Trigonal CdGaBiTe from first principles

CdGaBiTe was modelled from CdGaSbTe (R3m; itself a constructed crystal) by replacing Sb by Bi.

r2SCAN: meta-GGA DFT (VASP), gave the structure
PBEsol: plane-wave DFT (Quantum ESPRESSO), relaxed for itself
PET-OMAD-S: machine-learned potential, relaxed for itself
MS-PBEl: meta-GGA DFT (VASP), relaxed for itself

Computing times, on virtual CPUs of a shared Intel Xeon server
Method | k-points | One run
r2SCAN (VASP) | 10×10×10 | not given
r2SCAN (GPAW) | 10×10×10 | 7.1 min on 8 CPUs
PBEsol (Quantum ESPRESSO) | 10×10×10 | not given
r2SCAN+D3(BJ) (GPAW) | 10×10×10 | 6.7 min on 8 CPUs
MS-PBEl (VASP) | 10×10×10 | not given
HSE03 (VASP) | 5×5×5 | not given
HSE06 (VASP) | 10×10×10 | not given
PET-OMAD-S | n/a | under 1 s on 1 CPU
One run is the wall time to compute the 4-atom cell from scratch, at fixed geometry with those k-points, plus any analysis of its bands, orbitals and charges, which differs between methods. HSE06 (VASP) takes its exact exchange from every second k-point along each axis.

MS-PBEl is a meta-GGA “made simple”, meant for molecules on metals. The density of states is a broadened average over interpolated bands, and can be 20% or more from the value at the Fermi level itself.

data_CdGaBiTe
_symmetry_space_group_name_H-M 'R3m'
_symmetry_Int_Tables_number 160
_cell_length_a 4.54
_cell_length_b 4.54
_cell_length_c 22.578
_cell_angle_alpha 90
_cell_angle_beta 90
_cell_angle_gamma 120
loop_
_atom_site_label
_atom_site_fract_x
_atom_site_fract_y
_atom_site_fract_z
Ga1 0 0 0.5028
Cd1 0 0 0.0021
Bi1 0 0 0.8746
Te1 0 0 0.3839

Formation energy (eV/atom): r2SCAN gives −0.266, PBEsol gives −0.148, PET-OMAD-S gives −0.144, MS-PBEl gives −0.190
Volume per atom (Å³): r2SCAN gives 33.58, PBEsol gives 32.93, PET-OMAD-S gives 32.87, MS-PBEl gives 33.97
Bulk modulus (GPa): PET-OMAD-S gives 40
Density of states at E_F (states/eV per atom): r2SCAN gives 0.03, PBEsol gives 0.04, MS-PBEl gives 0.04

It has no band gap in r2SCAN. It has none in HSE06 either.

At 0 K, PET-OMAD-S finds no imaginary vibration in a supercell of 32 atoms.